Relaxed structures: C2/c Li3TaO4(001) on Pm-3m KZnF3(100)

1 cell of Li3TaO4(001) on 2 of KZnF3(100), with [110] along [011]; the film is strained by −4.3% and −4.6% in the plane and +4.9% along its normal. The learned potential PET-MAD placed the film on the substrate, for up to three pairs of terminations. DFT then relaxed up to 6 Å on each side of the interface, with the rest of the substrate held and the rest of the film rigid, and the same atoms of each slab alone.

The interface (30 F, 10 K, 30 Li, 40 O, 10 Ta and 10 Zn atoms), relaxed in r2SCAN+rVV10:
130
Lattice="4.0344 4.0344 0 -4.0344 4.0344 0 0 0 53.76" pbc="T T F"
F 2.012 2.016 6.554
F 2.012 6.05 6.554
K -0.003 4.032 6.722
K 4.032 4.032 6.722
Zn 2.014 2.017 8.547
Zn 2.014 6.051 8.547
F -0.003 2.014 8.59
F -2.021 4.034 8.591
F 2.014 4.034 8.591
F -0.003 6.049 8.59
F 2.016 2.016 10.577
K -0.002 4.03 10.613
F 2.016 6.05 10.577
K -0.002 8.065 10.613
Zn -2.017 2.017 12.592
F 0 2.017 12.592
Zn 2.017 2.017 12.592
F -2.017 4.034 12.592
F 2.017 4.034 12.592
F 0 6.052 12.592
K 0 0 14.61
F -2.017 2.017 14.61
F 2.017 2.017 14.61
K 0 4.034 14.61
Zn -2.017 2.017 16.627
F 0 2.017 16.627
Zn 2.017 2.017 16.627
F -2.017 4.034 16.627
F 2.017 4.034 16.627
F 0 6.052 16.627
K 0 0 18.644
F -2.017 2.017 18.644
F 2.017 2.017 18.644
K 0 4.034 18.644
F 0 6.061 20.631
F 0 2.009 20.685
F -2.009 4.036 20.653
F 2.008 4.035 20.655
Zn -2.015 6.052 20.651
Zn 2.014 6.052 20.653
K 0 4.038 22.684
F -1.957 6.051 22.661
F 1.956 6.055 22.663
K 0 8.063 22.685
F -0.002 2.01 24.621
F -2.006 4.034 24.614
F 2.003 4.037 24.61
Zn -1.954 2.016 24.656
Zn 1.952 2.018 24.651
F 0.001 6.043 24.805
O -1.903 6.069 26.637
O 1.896 6.053 26.648
Li -1.999 4.071 26.653
Li 1.998 4.067 26.665
Li 0.004 1.933 26.855
Ta -0.005 6.216 27.014
O 0.006 8.058 27.02
O -0.03 4.089 27.156
O 0.013 6.023 28.938
Li -0.068 0.095 29.122
O 0.018 2.025 29.092
Ta 0.116 3.874 29.099
O 1.975 4.007 29.215
Li 2.093 5.947 29.218
O -1.945 4.052 29.342
Li -1.995 6.039 29.288
O -0.054 4.049 31.137
O -2.017 2.037 31.346
Ta -2.128 3.901 31.321
O -3.99 4.011 31.279
Li 2.097 4.106 31.298
Li 0.012 6.018 31.33
Li -0.052 1.943 31.38
O -2.029 5.996 31.485
O -1.975 4.091 33.319
O 2.032 4.002 33.442
Li 0.081 4.101 33.429
Li 1.944 5.946 33.487
O -0.012 6.076 33.524
Ta -1.872 6.177 33.476
O 0.076 1.998 33.643
Li -4.006 4.048 33.555
O 1.97 2.005 35.475
O -1.969 2.018 35.594
Ta -0.108 2.147 35.642
Li -2.019 4.041 35.559
Li 0.116 5.948 35.63
O -0.008 4.006 35.675
Li 1.972 4.101 35.688
O -0.002 0.052 35.8
O 0.038 1.959 37.635
Li -1.931 5.976 37.743
Ta -3.888 3.899 37.792
O -2.028 4.03 37.841
Li -0.073 4.13 37.804
O 0.048 6.074 37.764
Li -1.976 2.005 37.875
O 2.1 4.037 37.959
O 3.994 4.048 39.791
Li 0.011 1.993 39.88
O 0.049 4 39.91
Li -1.9 4.133 39.946
O 2.042 2.041 39.996
Ta 1.909 3.9 39.959
Li -0.04 5.98 40.004
O 2.011 5.988 40.117
O 2.061 4.079 41.948
O -0.01 2.033 42.15
Ta -1.872 2.144 42.115
O -1.981 4.011 42.083
Li -3.945 4.101 42.063
Li 0.009 4.074 42.055
Li -2.059 5.971 42.135
O 0.094 6.029 42.305
Li 2.006 4.001 44.024
Li -2.046 4.143 44.143
O 1.992 6.018 44.081
O -1.927 6.069 44.222
Li 0.102 1.901 44.361
Ta -0.065 6.197 44.37
O 0.015 8.052 44.356
O 0.027 4.055 44.538
O 0.103 6.041 46.304
O 0.069 1.968 46.475
Ta 0.106 3.835 46.472
Li 3.812 4.113 46.578
Li -1.998 2.03 47.003
Li -1.957 5.931 46.953
O 1.859 4.031 47.133
O -1.586 4.04 47.231

The strained slab of C2/c Li3TaO4(001) alone (30 Li, 40 O and 10 Ta atoms), relaxed in r2SCAN+rVV10:
80
Lattice="4.0344 4.0344 0 -4.0344 4.0344 0 0 0 34.56" pbc="T T F"
O 1.611 6.04 6.745
O -1.823 6.037 6.844
Li -1.996 4.003 6.947
Li 1.995 4.156 6.985
Li 0.266 1.931 7.402
O 3.987 4.071 7.511
Ta -0.075 6.239 7.51
O -0.065 4.036 7.678
O 0.005 6.022 9.447
Li -0.067 0.101 9.637
O 0.019 2.027 9.64
Ta 0.098 3.881 9.612
O 1.958 4.011 9.781
O -1.955 4.056 9.909
Li 2.076 5.936 9.856
Li -1.968 6.08 9.976
O -0.062 4.05 11.685
O -3.989 4.009 11.846
Li -0.05 1.948 11.926
O -2.018 2.033 11.911
Ta -2.125 3.9 11.883
Li 2.087 4.105 11.858
Li 0.027 6.005 11.934
O -2.029 6 12.047
O -1.978 4.092 13.884
O 2.028 4.003 14.006
Li 0.077 4.103 13.993
Ta -1.875 6.178 14.04
Li -4.009 4.049 14.12
Li 1.941 5.947 14.052
O -0.016 6.077 14.088
O 0.072 1.999 14.207
O 1.967 2.006 16.04
Li -2.022 4.042 16.123
O -1.973 2.019 16.158
Ta -0.112 2.148 16.207
O -0.012 4.007 16.239
Li 0.112 5.949 16.194
Li 1.968 4.102 16.252
O -0.006 0.053 16.364
O 0.034 1.961 18.199
Li -1.935 5.978 18.307
O 0.045 6.075 18.329
Li -1.979 2.007 18.44
Ta -3.892 3.9 18.356
O -2.032 4.031 18.405
Li -0.076 4.131 18.369
O 2.096 4.038 18.523
Li 0.007 1.994 20.444
O 3.99 4.049 20.355
Ta 1.906 3.901 20.523
O 0.046 4.001 20.474
Li -1.903 4.135 20.51
O 2.038 2.043 20.561
Li -0.043 5.981 20.568
O 2.008 5.989 20.681
O 2.057 4.08 22.512
O -1.984 4.013 22.647
Li -3.949 4.103 22.627
Li 0.005 4.075 22.619
O -0.013 2.034 22.714
Ta -1.876 2.145 22.68
Li -2.062 5.972 22.7
O 0.09 6.031 22.869
Li 2.002 4.002 24.588
O 1.988 6.019 24.646
Li -2.05 4.144 24.707
O -1.931 6.07 24.787
Li 0.098 1.902 24.925
Ta -0.069 6.198 24.934
O 0.011 8.053 24.92
O 0.024 4.056 25.103
O 0.099 6.042 26.869
O 0.065 1.969 27.039
Ta 0.102 3.836 27.037
Li 3.809 4.114 27.142
Li -1.961 5.933 27.518
Li -2.001 2.032 27.567
O 1.856 4.032 27.697
O -1.589 4.042 27.795

The interface (30 F, 10 K, 30 Li, 40 O, 10 Ta and 10 Zn atoms), relaxed in r2SCAN+rVV10:
130
Lattice="4.0344 4.0344 0 -4.0344 4.0344 0 0 0 53.76" pbc="T T F"
F 2.012 2.016 6.549
F 2.012 6.05 6.549
K -0.003 4.032 6.717
K 4.032 4.032 6.717
Zn 2.014 2.017 8.542
Zn 2.014 6.051 8.542
F -0.003 2.014 8.585
F -2.021 4.034 8.585
F 2.014 4.034 8.585
F -0.003 6.049 8.585
F 2.016 2.016 10.572
K -0.002 4.03 10.608
F 2.016 6.05 10.572
K -0.002 8.065 10.608
Zn -2.017 2.017 12.587
F 0 2.017 12.587
Zn 2.017 2.017 12.587
F -2.017 4.034 12.587
F 2.017 4.034 12.587
F 0 6.052 12.587
K 0 0 14.604
F -2.017 2.017 14.604
F 2.017 2.017 14.604
K 0 4.034 14.604
Zn -2.017 2.017 16.622
F 0 2.017 16.622
Zn 2.017 2.017 16.622
F -2.017 4.034 16.622
F 2.017 4.034 16.622
F 0 6.052 16.622
K 0 0 18.639
F -2.017 2.017 18.639
F 2.017 2.017 18.639
K 0 4.034 18.639
Zn -2.017 2.022 20.646
F 0 2.019 20.648
Zn 2.017 2.016 20.648
F -2.017 4.036 20.624
F 0 6.053 20.649
F 2.017 4.037 20.681
F -2.016 2.084 22.656
K -4.028 4.038 22.678
K -0.005 4.038 22.678
F -2.018 5.992 22.657
F 0 2.012 24.609
F 2.013 4.039 24.608
Zn 2.014 5.991 24.645
F -0.001 6.066 24.606
Zn 2.018 2.087 24.651
F -2.03 4.04 24.799
Li 0.033 1.998 26.64
O -2.017 2.138 26.633
O -2.002 5.939 26.643
Li 0.033 6.069 26.67
Li 1.932 4.046 26.858
Ta -1.855 4.035 27.006
O -0.013 4.028 27.014
O -3.981 4.068 27.15
O -2.049 4.033 28.93
Ta 3.875 3.925 29.095
O 2.025 4.021 29.086
Li 0.091 4.119 29.117
Li 2.004 2.005 29.205
O -0.014 6.101 29.206
O -0.036 1.956 29.338
Li 1.93 5.988 29.276
O 0.028 0.053 31.131
O 1.986 2.027 31.349
Ta 0.12 2.131 31.317
O 0.001 3.994 31.282
Li -0.079 5.967 31.296
Li 2.03 4.037 31.361
Li -1.965 4.098 31.351
O -1.967 1.995 31.482
O -0.072 1.988 33.316
Li 4.007 4.025 33.4
O 0.022 6.036 33.434
O -2.051 3.99 33.515
Li -0.07 4.085 33.529
Li -1.927 5.932 33.471
Ta 1.884 6.165 33.483
O 1.989 4.07 33.641
O 2.029 5.978 35.475
Li 0.061 1.926 35.584
Ta 2.138 3.883 35.633
Li -2.115 4.114 35.645
O -1.995 6.058 35.605
O 3.998 4.014 35.682
Li 0.016 6.024 35.717
O 0.057 4.021 35.8
O 1.951 4.032 37.632
Li 2.002 6.011 37.721
O -0.001 2.025 37.837
Ta -0.133 3.884 37.8
O -1.993 3.984 37.751
Li -3.942 4.117 37.787
Li -2.082 5.963 37.845
O -0.031 5.972 37.957
O 0.02 4.075 39.794
Li 2.076 4.085 39.903
O -0.008 8.021 39.916
Li -0.095 1.895 39.962
Li -2.011 4.032 40.03
O 1.983 6.06 39.998
Ta 0.123 6.161 39.95
O -1.964 6.016 40.117
O -0.062 6.032 41.946
Li -0.071 0.078 42.039
O 0.011 2.033 42.076
Ta 1.88 2.133 42.113
Li -0.038 4.036 42.07
O 2.001 3.996 42.142
Li 2.084 5.983 42.141
O -2.066 4.098 42.308
Li 0.091 6.01 44.024
Li -0.039 1.988 44.137
O -2.001 6.008 44.082
O -2.014 2.085 44.224
Ta -1.88 3.947 44.375
O -0.025 4.054 44.355
Li 1.896 4.116 44.353
O -4.018 4.044 44.54
O -2.042 4.084 46.312
O 1.95 3.98 46.47
Ta 3.815 3.987 46.475
Li 0.066 4.345 46.569
Li 1.852 2.006 46.994
Li -2.007 2.074 46.979
O 0.027 6.284 47.148
O -0.047 1.647 47.234

The strained slab of C2/c Li3TaO4(001) alone (30 Li, 40 O and 10 Ta atoms), relaxed in r2SCAN+rVV10:
80
Lattice="4.0344 4.0344 0 -4.0344 4.0344 0 0 0 34.56" pbc="T T F"
O -1.985 5.679 6.737
O -2.08 2.259 6.833
Li -0.041 6.127 6.946
Li 0.158 2.019 6.961
Li 1.931 4.362 7.417
Ta -1.82 3.991 7.508
O 0.042 3.97 7.515
O 0.001 0.058 7.672
O -2.053 4.05 9.445
Ta 3.878 3.951 9.607
Li 0.094 4.114 9.642
O 2.024 4.059 9.634
O -0.023 6.125 9.776
O -0.032 1.973 9.911
Li -1.998 6.024 9.858
Li 1.907 6.017 9.983
O 0.031 0.067 11.683
O 1.99 2.036 11.919
Ta 0.122 2.132 11.884
O -0.002 3.998 11.854
Li 2.041 4.037 11.927
Li -1.971 4.106 11.945
Li -0.082 5.985 11.86
O -1.973 2.003 12.048
O -0.076 1.991 13.885
Li 4.004 4.028 13.969
Li -1.931 5.935 14.039
O 0.019 6.039 14.003
O -2.055 3.993 14.084
Li -0.074 4.088 14.097
Ta 1.88 6.168 14.052
O 1.986 4.073 14.21
O 2.026 5.981 16.044
Li 0.057 1.929 16.153
Ta 2.134 3.886 16.202
Li -2.119 4.117 16.214
O -1.998 6.061 16.174
O 3.995 4.017 16.25
Li 0.012 6.027 16.285
O 0.053 4.024 16.369
O 1.948 4.035 18.2
O -1.997 3.987 18.319
Li 1.999 6.014 18.289
O -0.005 2.028 18.406
Ta -0.137 3.887 18.368
Li -3.946 4.12 18.356
Li -2.086 5.966 18.414
O -0.035 5.975 18.526
O 0.016 4.078 20.362
Li -0.099 1.898 20.53
Li 2.072 4.088 20.472
Ta 0.119 6.164 20.519
O -0.012 8.024 20.485
Li -2.014 4.035 20.598
O 1.979 6.063 20.567
O -1.968 6.019 20.686
O -0.066 6.035 22.515
Li -0.074 0.081 22.608
O 0.007 2.036 22.644
Li -0.042 4.039 22.638
Ta 1.877 2.136 22.681
O 1.997 3.999 22.711
Li 2.08 5.986 22.71
O -2.069 4.101 22.877
Li 0.088 6.013 24.592
Li -0.042 1.991 24.706
O -2.005 6.011 24.651
O -2.018 2.088 24.793
Ta -1.883 3.95 24.944
O -0.029 4.057 24.923
Li 1.893 4.119 24.922
O 0.013 0.012 25.109
O -2.046 4.087 26.88
O 1.946 3.983 27.038
Ta 3.812 3.99 27.044
Li 0.063 4.348 27.138
Li -2.011 2.076 27.548
Li 1.848 2.009 27.562
O 0.023 6.287 27.717
O -0.051 1.651 27.803

The interface (30 F, 10 K, 30 Li, 40 O, 10 Ta and 10 Zn atoms), relaxed in r2SCAN+rVV10:
130
Lattice="4.0344 4.0344 0 -4.0344 4.0344 0 0 0 53.76" pbc="T T F"
F -0.006 2.02 6.535
F -2.027 4.033 6.532
F 2.008 4.033 6.532
F -0.006 6.055 6.535
Zn 2.01 2.018 6.6
Zn 2.01 6.052 6.6
K -0.005 4.034 8.519
K 4.029 4.034 8.519
F 2.013 2.017 8.587
F 2.013 6.051 8.587
F -0.004 2.017 10.597
Zn 2.013 2.019 10.601
F -2.022 4.036 10.598
F 2.012 4.036 10.598
F -0.004 6.051 10.597
Zn 2.013 6.053 10.601
K 0 0 12.612
F -2.017 2.017 12.612
F 2.017 2.017 12.612
K 0 4.034 12.612
Zn -2.017 2.017 14.629
F 0 2.017 14.629
Zn 2.017 2.017 14.629
F -2.017 4.034 14.629
F 2.017 4.034 14.629
F 0 6.052 14.629
K 0 0 16.646
F -2.017 2.017 16.646
F 2.017 2.017 16.646
K 0 4.034 16.646
Zn -2.017 2.017 18.664
F 0 2.017 18.664
Zn 2.017 2.017 18.664
F -2.017 4.034 18.664
F 2.017 4.034 18.664
F 0 6.052 18.664
F 2.019 2.03 20.664
K -4.033 4.033 20.662
K 0.001 4.033 20.658
F 2.017 6.038 20.69
F -2.017 4.054 22.645
Zn -2.016 2.017 22.71
F 0.021 2.016 22.663
F 2.019 4.012 22.704
Zn -2.016 6.049 22.683
F -0.019 6.049 22.667
K -4.019 4.033 24.612
K -0.01 4.034 24.577
F -2.014 2.068 24.652
F -2.02 5.987 24.794
Li 2.016 6.028 26.617
O 0.102 2.033 26.825
O -0.103 6.028 26.811
O 2.034 4.022 26.942
Ta 2.021 2.15 26.967
O -2.06 4.069 27.172
Li -0.1 0.131 27.33
Li 0.117 4.138 27.254
O -2.006 6.032 28.933
Li 0.024 2.026 29.102
Ta -1.909 3.892 29.13
Li 0.045 6 29.109
O -2.007 2.048 29.174
O -0.037 4.036 29.192
Li 1.931 4.134 29.192
O -3.984 4.074 29.314
O -2.089 4.094 31.138
Li 2.002 2.029 31.291
Ta 3.909 3.94 31.333
O 2.047 4.038 31.27
Li 0.071 4.148 31.31
Li 1.954 6.005 31.326
O -0.014 6.114 31.357
O -0.031 1.991 31.497
O 0.022 0.091 33.324
O -0.005 4.037 33.446
Li -1.956 4.136 33.433
O 1.985 2.076 33.528
Ta 0.125 2.177 33.48
Li -0.093 5.98 33.492
O -1.962 2.032 33.647
Li 2.026 4.083 33.56
O -0.067 2.039 35.48
Li -0.022 0.041 35.563
Ta -2.145 2.181 35.647
Li -1.921 5.983 35.634
O 0.028 6.087 35.598
O -2.045 4.041 35.679
Li -0.065 4.135 35.692
O 1.995 4.121 35.805
O 2.035 6.028 37.639
Li 0.066 1.977 37.747
O -0.031 0.03 37.845
O 2.046 2.074 37.769
Ta 2.143 3.933 37.797
Li -2.11 4.165 37.809
Li 0.022 6.074 37.88
O 0.063 4.072 37.963
O 1.957 4.082 39.795
Li -2.026 2.027 39.884
O -1.988 4.035 39.914
Li 0.098 0.133 39.95
Li 1.958 1.98 40.009
O 0.005 2.076 40.001
Ta -0.128 3.934 39.963
O -0.026 6.023 40.121
O 0.024 4.113 41.952
Li -0.062 1.971 42.14
O -4.018 4.046 42.087
Li -2.028 4.108 42.06
Li 2.087 4.136 42.067
Ta 0.125 6.213 42.12
O -2.047 2.067 42.154
O -1.943 6.064 42.309
Li -0.031 4.036 44.028
Li -0.049 0.143 44.148
O -0.045 6.053 44.086
O 0.07 2.069 44.227
Li -1.935 1.936 44.365
Ta 1.932 2.197 44.374
O 2.012 4.052 44.36
O -2.01 4.09 44.543
O -1.934 6.075 46.309
O -1.968 2.002 46.48
Ta -1.931 3.869 46.477
Li 1.775 4.147 46.583
Li 0.04 1.931 46.958
Li 0 6.099 47.007
O -0.178 4.066 47.138
O -3.623 4.075 47.236
